Relaxed structures from a DFT study of one triplet O2 molecule in porous organosilicate glass (SiCOH) with two methyl groups to three Si (modelled as Si27C18O45H54)

They can include metastable forms, forms that only their symmetry keeps from distorting, and reference structures, such as a clean host or a free molecule. Many lattices were held, and may come from another functional. Learned potentials proposed many of the starting structures, and made any amorphous part.

A cell of the film with one added O2 (18 C, 54 H, 47 O and 27 Si atoms, net moment 2 μB), relaxed in r2SCAN+rVV10:
146
Lattice="13.2797 -0.2623 0.3669 -0.2554 13.3476 0.0317 0.3638 0.0324 12.6453" pbc="T T T"
Si 6.654 3.282 0.283
O 10.13 1.555 0.418
O 3.382 0.445 0.53
O 8.247 3.389 0.519
O 4.186 6.505 0.599
O 5.035 8.979 0.613
Si 3.713 8.046 0.694
O 6.708 10.977 0.732
Si 11.986 4.673 0.964
Si 12.084 12.335 1.036
Si 7.435 12.364 1.089
O 11.672 8.335 1.184
Si 9.53 2.77 1.287
H 1.357 2.491 1.368
O 6.583 0.091 1.546
O 10.651 3.901 1.474
O 5.959 2.639 1.596
H 12.516 1.314 1.707
H 0.622 5.982 1.706
H 2.898 3.259 1.752
O 12.016 10.893 1.763
Si 3.046 0.852 2.065
C 2.197 2.477 2.067
O 2.935 8.247 2.083
O 0.558 9.35 2.074
C 12.362 0.36 2.22
Si 12.264 9.385 2.258
O 8.517 12.117 2.262
C 12.986 5.218 2.407
Si 5.968 1.275 2.462
H 11.4 0.416 2.739
O 9.105 2.221 2.74
H -0.003 4.629 2.664
O 1.93 13.033 2.824
O 4.459 0.928 2.891
H 13.156 0.218 2.956
H 12.416 5.921 3.023
Si 1.875 9.084 2.983
H 1.826 2.737 3.064
O 2.561 10.512 3.36
O 11.499 9.152 3.666
O 6.839 1.452 3.812
Si 8.581 12.009 3.89
Si 2.06 11.917 4.005
Si 8.439 1.642 4.1
H 6.909 10.234 4.191
H 6.158 11.83 4.198
H 1.049 7.15 4.25
O 9.876 11.137 4.28
O 9.063 0.175 4.432
C 1.461 8.132 4.502
C 7.029 11.263 4.544
O 0.56 11.689 4.584
H 11.726 0.012 4.853
H 8.837 8.216 4.894
Si 10.67 9.85 4.876
H 4.241 12.47 4.999
H 2.349 7.979 5.122
H 0.716 8.671 5.097
H 8.285 3.767 5.294
C 3.206 12.444 5.345
C 8.717 2.784 5.504
C 9.532 8.623 5.635
H 7.011 11.258 5.638
H 3.213 0.099 5.674
H 9.787 2.914 5.69
C 12.14 -0.071 5.858
H 12.835 0.763 6.012
O 11.696 10.406 6.012
H 10.098 7.788 6.06
Si 12.732 11.657 6.116
H 3.136 11.751 6.191
H 8.257 2.395 6.417
H 8.948 9.077 6.442
H 11.317 0.04 6.569
O 0.184 11.847 7.205
H 1.86 1.311 7.406
H 10.226 1.861 7.926
H 11.697 2.839 7.856
H 3.027 3.853 8.016
H 2.952 0.137 8.168
O 9.378 11.795 8.22
C 1.997 0.658 8.275
H 6.233 0.783 8.273
C 10.958 2.401 8.534
H 4.476 4.745 8.489
Si 0.335 12.833 8.49
H 7.052 2.321 8.604
H 0.352 4.694 8.608
C 3.455 4.494 8.795
H 2.876 5.421 8.823
H 1.169 8.988 8.911
O 12.471 0.038 8.971
C 6.79 1.346 9.028
H 10.429 3.215 9.041
O 9.987 11.051 8.978
H 2.384 7.718 9.15
H 7.723 0.813 9.244
H 2.065 1.285 9.169
H 2.861 9.422 9.17
C 2.074 8.719 9.466
Si 11.717 1.244 9.745
O 0.544 11.898 9.803
H 0.583 5.842 9.943
H 6.258 5.946 9.896
C 13.325 4.679 9.997
H 12.259 4.927 9.982
H 4.993 7.163 10.158
H 11.45 7.703 10.154
H 5.424 9.791 10.205
O 4.405 2.313 10.312
Si 3.448 3.619 10.422
H 6.463 11.222 10.358
O 10.514 0.598 10.636
Si 5.821 1.559 10.575
C 5.793 6.597 10.645
O 12.797 1.97 10.724
H 7.13 9.611 10.652
O 1.944 3.142 10.811
Si 0.366 3.547 10.799
C 6.242 10.236 10.781
H 11.594 9.295 10.92
H 6.555 7.306 10.982
C 11.302 8.252 11.09
O 2.766 12.439 11.082
O 5.458 0.1 11.2
Si 1.269 11.84 11.243
H 10.234 8.241 11.328
Si 1.777 8.802 11.283
O 6.722 2.406 11.628
O 4.011 4.57 11.612
O 0.603 7.775 11.737
O 1.309 10.297 11.715
Si 5.176 5.607 12.073
O 3.143 8.419 12.061
Si 3.991 12.793 12.081
Si 10.318 0.236 12.195
O 0.492 12.693 12.365
O 8.571 12.978 12.433
Si 12.286 7.526 12.462
Si 5.799 10.418 12.559
O 13.212 3.687 12.677
O 6.425 4.791 12.712
O 11.863 5.977 12.714
O 4.529 11.425 12.748
O 11.156 12.497 12.693

A cell of the film with one added O2 (18 C, 54 H, 47 O and 27 Si atoms, net moment 2 μB), relaxed in r2SCAN+rVV10:
146
Lattice="13.2797 -0.2623 0.3669 -0.2554 13.3476 0.0317 0.3638 0.0324 12.6453" pbc="T T T"
Si 6.658 3.283 0.294
O 10.136 1.557 0.41
O 3.37 0.465 0.523
O 8.249 3.386 0.542
O 4.2 6.507 0.608
O 5.023 8.993 0.649
Si 3.712 8.042 0.707
O 6.695 10.995 0.71
Si 11.993 4.656 0.969
O 8.363 8.329 0.986
Si 12.076 12.325 1.019
O 11.655 8.329 1.147
Si 7.435 12.373 1.07
Si 9.537 2.76 1.296
H 1.356 2.508 1.399
O 6.596 0.104 1.544
O 10.657 3.892 1.488
O 5.95 2.647 1.604
H 12.522 1.299 1.703
H 0.631 5.972 1.705
O 12 10.881 1.742
H 2.902 3.268 1.781
O 0.542 9.334 2.044
Si 3.045 0.856 2.065
C 2.202 2.485 2.092
O 2.915 8.225 2.088
O 8.526 8.774 2.113
C 12.36 0.343 2.21
Si 12.248 9.37 2.229
O 8.524 12.105 2.234
C 12.994 5.211 2.408
Si 5.968 1.279 2.464
H 11.396 0.401 2.726
O 9.118 2.192 2.744
H 0.005 4.628 2.672
O 1.929 13.031 2.813
H 13.151 0.192 2.948
O 4.461 0.918 2.887
H 12.423 5.919 3.018
Si 1.849 9.073 2.971
H 1.838 2.732 3.095
O 2.535 10.503 3.341
O 11.486 9.128 3.635
O 6.837 1.457 3.815
Si 8.565 11.974 3.861
Si 2.048 11.911 3.99
Si 8.441 1.615 4.1
H 6.898 10.189 4.118
H 6.135 11.779 4.114
H 1.01 7.151 4.248
O 9.853 11.101 4.267
O 9.036 0.134 4.423
C 1.42 8.135 4.494
C 7.002 11.219 4.478
O 0.544 11.7 4.567
H 11.674 -0.012 4.856
H 8.835 8.177 4.883
Si 10.661 9.818 4.852
H 4.237 12.426 4.984
H 2.304 7.988 5.123
H 0.67 8.68 5.079
H 8.321 3.734 5.306
C 3.202 12.42 5.33
C 8.74 2.744 5.51
C 9.541 8.578 5.616
H 6.958 11.208 5.571
H 3.228 0.08 5.656
H 9.813 2.86 5.691
C 12.095 -0.099 5.859
H 12.777 0.745 6.019
H 10.12 7.74 6.018
O 11.694 10.377 5.981
Si 12.713 11.641 6.1
H 3.12 11.731 6.177
H 8.28 2.357 6.423
H 8.971 9.017 6.441
H 11.275 -0.009 6.575
O 0.169 11.833 7.188
H 1.857 1.296 7.378
H 10.255 1.891 7.917
H 11.743 2.843 7.854
H 3.033 3.847 8.027
H 2.951 0.123 8.138
C 1.995 0.644 8.248
H 6.243 0.779 8.288
C 10.995 2.415 8.529
H 4.478 4.746 8.496
Si 0.334 12.819 8.472
H 7.059 2.318 8.615
H 0.363 4.688 8.623
C 3.459 4.49 8.804
H 2.876 5.415 8.83
H 1.183 8.954 8.907
O 12.473 0.026 8.966
C 6.8 1.343 9.041
H 10.481 3.236 9.038
H 2.067 1.273 9.141
H 2.406 7.694 9.158
H 2.872 9.4 9.165
H 7.734 0.812 9.258
C 2.089 8.695 9.466
Si 11.732 1.241 9.738
O 0.555 11.885 9.783
H 6.256 5.948 9.896
C 13.336 4.669 10.012
H 12.27 4.918 9.998
H 0.594 5.83 9.963
H 11.511 7.642 10.115
H 4.997 7.169 10.167
H 5.359 9.763 10.23
O 4.417 2.315 10.319
H 6.397 11.199 10.346
Si 3.457 3.617 10.431
O 10.516 0.612 10.623
Si 5.83 1.557 10.586
C 5.798 6.598 10.649
O 12.817 1.952 10.723
H 7.072 9.593 10.653
O 1.957 3.134 10.823
Si 0.377 3.532 10.809
C 6.184 10.219 10.786
H 11.6 9.244 10.867
H 6.564 7.303 10.984
C 11.327 8.197 11.041
O 2.765 12.444 11.077
O 5.46 0.099 11.21
Si 1.272 11.832 11.228
H 10.254 8.163 11.252
Si 1.788 8.79 11.281
O 6.731 2.403 11.641
O 4.02 4.571 11.62
O 0.616 7.763 11.739
O 1.319 10.289 11.7
Si 5.185 5.609 12.078
O 3.153 8.415 12.066
Si 3.982 12.802 12.084
Si 10.317 0.243 12.181
O 0.483 12.679 12.347
Si 12.293 7.503 12.441
O 8.568 12.992 12.416
Si 5.773 10.424 12.569
O 13.216 3.662 12.687
O 6.437 4.794 12.713
O 11.876 5.955 12.709
O 11.15 12.496 12.675
O 4.508 11.435 12.767

A cell of the film with one added O2 (18 C, 54 H, 47 O and 27 Si atoms, net moment 2 μB), relaxed in r2SCAN+rVV10:
146
Lattice="13.2797 -0.2623 0.3669 -0.2554 13.3476 0.0317 0.3638 0.0324 12.6453" pbc="T T T"
Si 6.663 3.305 0.297
O 10.125 1.562 0.431
O 3.37 0.491 0.523
O 8.254 3.406 0.547
O 4.193 6.519 0.597
Si 3.711 8.055 0.707
O 5.021 9.007 0.66
O 6.703 11.002 0.729
Si 12.01 4.664 0.972
Si 12.089 12.344 1.012
O 11.665 8.343 1.149
Si 7.441 12.385 1.075
Si 9.539 2.779 1.305
H 1.356 2.528 1.439
O 6.603 0.125 1.534
O 10.669 3.902 1.483
O 5.953 2.665 1.605
H 12.535 1.316 1.703
H 0.646 5.973 1.716
O 12.015 10.898 1.73
H 2.906 3.281 1.819
O 0.549 9.353 2.05
Si 3.05 0.866 2.07
C 2.207 2.494 2.124
O 2.913 8.228 2.089
C 12.373 0.358 2.207
Si 12.256 9.39 2.226
O 8.527 12.135 2.246
C 13.008 5.211 2.415
Si 5.973 1.293 2.459
H 11.408 0.416 2.722
H 0.016 4.626 2.678
O 9.12 2.234 2.762
O 1.942 13.03 2.808
H 13.163 0.205 2.945
O 4.47 0.923 2.886
H 12.436 5.918 3.026
Si 1.853 9.079 2.976
H 1.854 2.727 3.134
O 2.546 10.504 3.351
O 11.487 9.158 3.631
O 6.838 1.469 3.813
Si 8.572 12.011 3.874
Si 2.056 11.915 3.991
Si 8.438 1.646 4.11
H 6.905 10.228 4.146
H 6.143 11.818 4.138
H 1.024 7.147 4.244
O 9.861 11.134 4.272
O 9.049 0.171 4.433
C 1.417 8.137 4.494
C 7.012 11.259 4.5
O 0.55 11.709 4.563
H 11.681 0.007 4.855
H 8.85 8.195 4.858
Si 10.666 9.846 4.851
H 4.232 12.503 4.984
H 2.294 8.002 5.135
H 0.652 8.673 5.067
H 8.268 3.758 5.318
C 3.2 12.436 5.334
C 8.702 2.775 5.527
O 4.22 2.75 5.554
C 9.538 8.606 5.604
H 6.972 11.254 5.594
H 3.176 0.073 5.688
H 9.769 2.909 5.728
C 12.109 -0.077 5.854
H 12.797 0.764 6.004
H 10.112 7.774 6.024
O 11.699 10.397 5.983
Si 12.722 11.66 6.097
H 3.155 11.722 6.164
O 5.034 2.342 6.373
H 8.23 2.378 6.431
H 8.948 9.047 6.412
H 11.296 0.021 6.577
O 0.178 11.855 7.185
H 1.832 1.341 7.37
H 11.756 2.847 7.85
H 10.262 1.903 7.919
H 2.991 3.873 8.034
H 2.948 0.177 8.112
C 1.987 0.685 8.234
H 6.313 0.723 8.323
C 11.005 2.427 8.527
H 4.48 4.716 8.465
Si 0.34 12.843 8.467
H 7.07 2.302 8.6
H 0.382 4.698 8.627
C 3.461 4.499 8.8
H 2.913 5.444 8.843
H 1.2 8.989 8.902
O 12.471 0.034 8.976
H 10.495 3.254 9.031
H 2.06 1.309 9.13
C 6.84 1.336 9.06
H 2.393 7.701 9.157
H 2.897 9.397 9.164
H 7.788 0.846 9.31
C 2.098 8.71 9.464
Si 11.735 1.256 9.743
O 0.581 11.909 9.774
H 6.255 5.954 9.89
C 13.356 4.679 10.017
H 12.291 4.931 10.004
H 0.618 5.838 9.969
H 11.497 7.635 10.126
H 4.985 7.164 10.154
O 4.435 2.321 10.298
H 5.352 9.777 10.252
Si 3.47 3.619 10.424
H 6.387 11.216 10.359
O 10.516 0.64 10.632
Si 5.847 1.568 10.587
C 5.791 6.605 10.639
O 12.824 1.964 10.725
H 7.069 9.613 10.663
O 1.971 3.133 10.822
Si 0.393 3.539 10.811
C 6.18 10.236 10.802
H 11.598 9.244 10.861
H 6.55 7.319 10.968
C 11.326 8.199 11.048
O 2.784 12.457 11.081
O 5.475 0.117 11.225
Si 1.287 11.852 11.223
H 10.256 8.168 11.274
Si 1.795 8.811 11.278
O 6.735 2.428 11.642
O 4.033 4.567 11.618
O 0.625 7.782 11.737
O 1.323 10.309 11.695
Si 5.186 5.618 12.074
O 3.158 8.44 12.066
Si 3.993 12.822 12.094
Si 10.32 0.256 12.186
O 0.495 12.702 12.338
Si 12.305 7.515 12.445
O 8.576 12.99 12.415
Si 5.776 10.441 12.587
O 13.234 3.669 12.69
O 6.442 4.816 12.718
O 11.897 5.965 12.714
O 11.162 12.516 12.669
O 4.518 11.46 12.789

A cell of the film with one added O2 (18 C, 54 H, 47 O and 27 Si atoms, net moment 2 μB), relaxed in r2SCAN+rVV10:
146
Lattice="13.2797 -0.2623 0.3669 -0.2554 13.3476 0.0317 0.3638 0.0324 12.6453" pbc="T T T"
O 4.157 11.43 0.15
Si 6.643 3.293 0.309
O 10.126 1.573 0.423
O 3.366 0.485 0.544
O 8.228 3.389 0.584
O 4.198 6.522 0.609
Si 3.711 8.056 0.707
O 5.019 9.01 0.659
O 6.71 10.998 0.723
Si 11.991 4.68 0.948
Si 12.081 12.349 1.017
Si 7.445 12.381 1.078
O 11.673 8.35 1.151
Si 9.537 2.779 1.311
O 6.603 0.113 1.543
H 1.362 2.52 1.461
O 10.65 3.923 1.465
O 5.914 2.644 1.601
H 12.528 1.323 1.705
H 0.637 5.979 1.689
O 11.999 10.906 1.74
H 2.909 3.272 1.858
Si 3.05 0.853 2.094
O 2.905 8.232 2.083
O 0.547 9.371 2.06
C 12.367 0.365 2.21
C 2.208 2.482 2.152
Si 12.254 9.398 2.233
O 8.532 12.127 2.247
C 12.997 5.221 2.389
Si 5.968 1.28 2.468
H 11.404 0.423 2.729
H 0.002 4.634 2.65
O 9.154 2.224 2.773
O 1.936 13.02 2.83
H 13.159 0.212 2.946
O 4.471 0.9 2.909
H 12.429 5.93 3.002
Si 1.852 9.08 2.98
H 1.845 2.707 3.16
O 2.555 10.496 3.368
O 11.483 9.154 3.634
O 6.852 1.477 3.806
Si 8.57 12.001 3.876
Si 2.057 11.903 4.011
Si 8.451 1.64 4.113
H 6.888 10.228 4.124
H 6.14 11.825 4.137
H 0.993 7.151 4.236
O 9.854 11.122 4.283
O 9.047 0.16 4.438
C 1.417 8.127 4.492
C 7.004 11.253 4.492
O 0.552 11.682 4.581
H 8.836 8.197 4.846
H 11.696 -0.014 4.859
Si 10.66 9.832 4.858
H 4.237 12.435 5.016
H 2.302 7.961 5.114
H 0.678 8.674 5.088
H 8.285 3.753 5.321
C 3.199 12.422 5.356
C 8.72 2.77 5.528
C 9.532 8.585 5.597
H 6.964 11.233 5.585
H 3.216 0.082 5.679
H 9.788 2.905 5.719
C 12.115 -0.099 5.862
H 12.802 0.74 6.019
H 10.102 7.739 5.993
O 11.691 10.378 5.994
Si 12.72 11.635 6.112
H 3.117 11.734 6.205
H 8.258 2.376 6.438
H 8.949 9.012 6.418
H 11.295 0 6.577
O 0.173 11.827 7.201
H 1.828 1.309 7.377
H 11.779 2.764 7.784
H 10.277 1.838 7.872
H 3.051 3.876 8.023
H 2.939 0.151 8.136
C 1.979 0.661 8.249
H 6.246 0.791 8.295
C 11.016 2.38 8.469
H 4.498 4.766 8.505
Si 0.333 12.817 8.483
H 7.064 2.33 8.624
H 0.379 4.708 8.597
C 3.475 4.514 8.806
H 2.897 5.442 8.833
H 10.508 3.231 8.931
H 1.182 8.993 8.909
O 12.462 0.002 8.994
C 6.803 1.355 9.05
H 2.046 1.294 9.14
H 2.412 7.736 9.144
H 2.87 9.445 9.162
H 7.737 0.825 9.267
C 2.092 8.734 9.461
Si 11.729 1.245 9.727
O 0.58 11.886 9.792
H 0.595 5.852 9.938
H 6.271 5.952 9.909
C 13.341 4.689 9.983
H 12.275 4.935 9.959
H 11.436 7.654 10.138
H 4.992 7.157 10.159
H 5.343 9.79 10.249
O 4.417 2.329 10.318
Si 3.46 3.634 10.429
H 6.385 11.222 10.359
O 10.507 0.651 10.627
Si 5.832 1.576 10.593
O 12.818 1.973 10.695
O 9.69 4.84 10.732
C 5.798 6.603 10.652
H 7.059 9.615 10.655
O 1.954 3.155 10.808
Si 0.375 3.554 10.784
H 11.684 9.268 10.828
C 6.174 10.242 10.798
H 6.552 7.322 10.985
C 11.336 8.252 11.05
O 2.78 12.461 11.094
O 5.467 0.126 11.234
O 9.054 5.78 11.189
Si 1.287 11.847 11.241
H 10.274 8.313 11.305
Si 1.798 8.812 11.279
O 6.734 2.432 11.639
O 4.019 4.58 11.626
O 0.624 7.783 11.729
O 1.334 10.306 11.719
Si 5.183 5.619 12.085
O 3.162 8.427 12.057
Si 3.99 12.825 12.107
Si 10.317 0.266 12.183
Si 12.304 7.534 12.438
O 0.492 12.699 12.35
O 8.575 12.997 12.42
Si 5.777 10.442 12.586
O 13.205 3.685 12.66
O 6.43 4.807 12.733
O 11.879 5.986 12.696
O 11.161 12.526 12.666

A cell of the film with one added O2 (18 C, 54 H, 47 O and 27 Si atoms, net moment 2 μB), relaxed in r2SCAN+rVV10:
146
Lattice="13.2797 -0.2623 0.3669 -0.2554 13.3476 0.0317 0.3638 0.0324 12.6453" pbc="T T T"
Si 6.681 3.295 0.277
O 10.16 1.578 0.393
O 3.398 0.483 0.512
O 8.271 3.405 0.527
O 4.221 6.522 0.605
Si 3.738 8.058 0.713
O 5.049 9.008 0.651
O 6.732 11 0.708
Si 12.017 4.669 0.977
Si 12.11 12.349 1.019
Si 7.464 12.383 1.069
O 11.697 8.351 1.163
Si 9.557 2.777 1.282
H 1.381 2.518 1.386
O 6.617 0.111 1.535
O 10.676 3.908 1.485
O 5.975 2.655 1.586
H 12.548 1.327 1.694
H 0.657 5.966 1.729
O 12.04 10.908 1.746
H 2.919 3.28 1.796
Si 3.069 0.865 2.055
C 2.218 2.49 2.089
O 2.95 8.237 2.1
O 0.585 9.365 2.051
C 12.391 0.372 2.205
Si 12.29 9.399 2.237
O 8.548 12.126 2.239
C 13.018 5.203 2.424
Si 5.991 1.289 2.451
H 11.427 0.428 2.721
O 9.136 2.203 2.727
H 0.026 4.611 2.677
O 1.96 13.032 2.797
H 13.182 0.227 2.943
O 4.484 0.933 2.878
H 12.448 5.904 3.043
Si 1.886 9.089 2.983
H 1.841 2.725 3.089
O 2.579 10.513 3.363
O 11.53 9.162 3.645
O 6.859 1.47 3.803
Si 8.595 12.001 3.867
Si 2.08 11.927 3.99
Si 8.462 1.637 4.089
H 6.932 10.213 4.133
H 6.167 11.801 4.133
H 1.007 7.175 4.238
O 9.888 11.13 4.266
O 9.064 0.162 4.425
C 1.439 8.146 4.497
C 7.037 11.242 4.492
O 0.575 11.715 4.561
H 11.718 0.019 4.85
H 8.882 8.201 4.865
Si 10.697 9.85 4.858
H 4.259 12.48 4.989
H 2.318 7.971 5.125
H 0.701 8.701 5.086
H 8.337 3.766 5.279
C 3.221 12.465 5.329
O 1.277 4.52 5.411
C 8.756 2.778 5.491
H 3.232 0.126 5.641
C 9.573 8.607 5.61
H 6.999 11.231 5.586
H 9.828 2.895 5.676
C 12.142 -0.064 5.851
H 12.831 0.776 6.003
O 0.905 3.536 6.039
H 10.148 7.773 6.024
O 11.722 10.412 5.992
Si 12.75 11.671 6.098
H 3.142 11.785 6.184
H 8.292 2.397 6.405
H 8.985 9.046 6.422
H 11.326 0.037 6.571
O 0.212 11.863 7.182
H 1.917 1.31 7.381
H 11.749 2.862 7.85
H 10.265 1.903 7.916
H 3.058 3.822 8.021
H 2.993 0.138 8.169
C 2.039 0.664 8.258
H 6.23 0.802 8.269
C 11.006 2.429 8.526
H 4.487 4.752 8.482
Si 0.371 12.845 8.469
H 7.049 2.342 8.59
H 0.365 4.704 8.622
C 3.471 4.486 8.789
H 2.873 5.402 8.797
H 1.22 8.954 8.905
O 12.51 0.055 8.955
C 6.798 1.365 9.017
H 10.489 3.246 9.04
H 2.098 1.299 9.148
H 7.736 0.834 9.215
H 2.441 7.696 9.173
H 2.908 9.403 9.167
C 2.123 8.7 9.47
Si 11.754 1.258 9.731
O 0.581 11.908 9.781
H 6.25 5.972 9.878
C 13.35 4.689 10.014
H 12.286 4.945 10.01
H 0.618 5.848 9.958
H 11.506 7.656 10.141
H 5.002 7.197 10.174
H 5.373 9.779 10.235
O 4.433 2.33 10.326
H 6.416 11.211 10.345
Si 3.471 3.631 10.427
O 10.546 0.611 10.615
Si 5.849 1.572 10.575
C 5.805 6.619 10.641
H 7.089 9.604 10.643
O 12.829 1.974 10.722
O 1.971 3.149 10.819
Si 0.393 3.551 10.807
C 6.204 10.232 10.785
H 11.621 9.262 10.883
H 6.579 7.319 10.971
C 11.343 8.218 11.066
O 2.796 12.449 11.074
O 5.487 0.111 11.199
Si 1.298 11.849 11.225
H 10.273 8.194 11.296
Si 1.814 8.807 11.284
O 6.762 2.414 11.623
O 4.028 4.595 11.61
O 0.643 7.778 11.741
O 1.335 10.305 11.694
Si 5.199 5.625 12.07
O 3.175 8.44 12.078
Si 4.012 12.815 12.079
Si 10.346 0.256 12.176
O 0.516 12.701 12.344
O 8.599 13.002 12.416
Si 12.324 7.523 12.456
Si 5.803 10.437 12.571
O 13.237 3.679 12.688
O 6.45 4.802 12.696
O 11.907 5.976 12.727
O 11.182 12.515 12.678
O 4.543 11.454 12.77

A cell of the film with one added O2 (18 C, 54 H, 47 O and 27 Si atoms, net moment 2 μB), relaxed in r2SCAN+rVV10:
146
Lattice="13.2797 -0.2623 0.3669 -0.2554 13.3476 0.0317 0.3638 0.0324 12.6453" pbc="T T T"
Si 6.655 3.283 0.31
O 10.126 1.558 0.436
O 3.384 0.453 0.535
O 8.246 3.395 0.554
O 4.187 6.503 0.625
Si 3.71 8.042 0.728
O 5.028 8.982 0.662
O 6.701 10.984 0.744
Si 11.996 4.645 1.003
Si 12.075 12.329 1.036
Si 7.424 12.372 1.103
O 11.674 8.322 1.19
Si 9.527 2.765 1.317
H 1.339 2.466 1.352
O 10.653 3.889 1.518
O 6.57 0.095 1.564
O 5.955 2.648 1.625
H 12.509 1.303 1.73
H 0.648 5.935 1.738
H 2.859 3.256 1.773
O 12.004 10.883 1.753
Si 3.036 0.848 2.07
C 2.165 2.461 2.069
O 2.923 8.23 2.115
O 0.558 9.356 2.074
C 12.354 0.343 2.232
Si 12.261 9.38 2.257
O 8.509 12.123 2.273
C 13.006 5.183 2.442
Si 5.955 1.278 2.483
H 11.39 0.393 2.749
H 0.009 4.596 2.705
O 9.096 2.201 2.763
O 1.93 13.016 2.818
O 4.443 0.937 2.904
H 13.146 0.193 2.969
Si 1.86 9.078 3.002
H 1.768 2.707 3.059
H 12.444 5.896 3.055
O 2.554 10.5 3.386
O 3.531 5.385 3.52
O 11.5 9.15 3.665
O 6.824 1.445 3.836
Si 8.566 11.994 3.9
Si 2.053 11.914 4.013
Si 8.425 1.627 4.123
H 6.902 10.208 4.171
H 6.14 11.798 4.185
H 0.968 7.17 4.27
O 9.861 11.121 4.288
O 2.842 4.965 4.441
O 9.04 0.156 4.458
C 1.416 8.137 4.519
C 7.012 11.235 4.534
O 0.548 11.7 4.586
H 11.687 0.005 4.877
H 8.848 8.193 4.88
Si 10.667 9.838 4.878
H 4.231 12.473 5.01
H 2.299 7.952 5.139
H 0.692 8.704 5.113
H 8.276 3.753 5.313
C 3.195 12.453 5.352
C 8.707 2.77 5.526
C 9.54 8.595 5.626
H 6.983 11.219 5.628
H 3.202 0.112 5.668
H 9.777 2.899 5.712
C 12.113 -0.081 5.876
H 12.802 0.76 6.028
H 10.115 7.758 6.035
O 11.693 10.396 6.012
Si 12.721 11.654 6.122
H 3.12 11.77 6.204
H 8.246 2.385 6.44
H 8.954 9.03 6.441
H 11.299 0.019 6.598
O 0.178 11.845 7.208
H 1.84 1.319 7.417
H 10.24 1.881 7.936
H 11.731 2.829 7.871
H 3.018 3.833 8.048
H 2.94 0.145 8.167
C 1.983 0.661 8.282
H 6.236 0.802 8.294
C 10.982 2.406 8.546
H 4.462 4.736 8.512
Si 0.329 12.826 8.498
H 7.05 2.34 8.636
H 0.352 4.688 8.651
C 3.444 4.48 8.823
H 2.86 5.404 8.847
H 1.189 8.96 8.927
O 12.459 0.019 8.994
C 6.793 1.36 9.053
H 10.469 3.231 9.052
H 2.052 1.283 9.18
H 2.407 7.696 9.183
H 2.878 9.401 9.191
H 7.728 0.829 9.262
C 2.092 8.698 9.489
Si 11.716 1.236 9.761
O 0.553 11.885 9.803
H 6.231 5.941 9.908
C 13.325 4.666 10.041
H 12.259 4.914 10.028
H 0.583 5.827 9.994
H 4.969 7.158 10.182
H 11.466 7.633 10.169
H 5.392 9.756 10.246
O 4.41 2.311 10.344
H 6.429 11.191 10.373
Si 3.444 3.61 10.452
O 10.5 0.612 10.649
Si 5.826 1.556 10.602
O 12.801 1.949 10.744
C 5.774 6.592 10.662
H 7.103 9.586 10.68
O 1.945 3.123 10.844
Si 0.366 3.525 10.832
C 6.214 10.21 10.809
H 11.579 9.238 10.914
H 6.539 7.301 10.99
C 11.306 8.192 11.096
O 2.766 12.434 11.095
O 5.462 0.091 11.213
Si 1.269 11.832 11.248
H 10.238 8.164 11.333
Si 1.785 8.794 11.304
O 4.002 4.566 11.642
O 6.727 2.395 11.662
O 1.309 10.29 11.723
O 0.615 7.762 11.757
Si 5.169 5.603 12.095
O 3.147 8.422 12.092
Si 3.99 12.791 12.093
Si 10.307 0.244 12.208
O 0.482 12.687 12.363
O 8.559 12.991 12.449
Si 12.297 7.499 12.48
Si 5.787 10.414 12.589
O 13.209 3.649 12.714
O 6.424 4.789 12.725
O 11.887 5.95 12.749
O 11.146 12.5 12.696
O 4.52 11.424 12.772
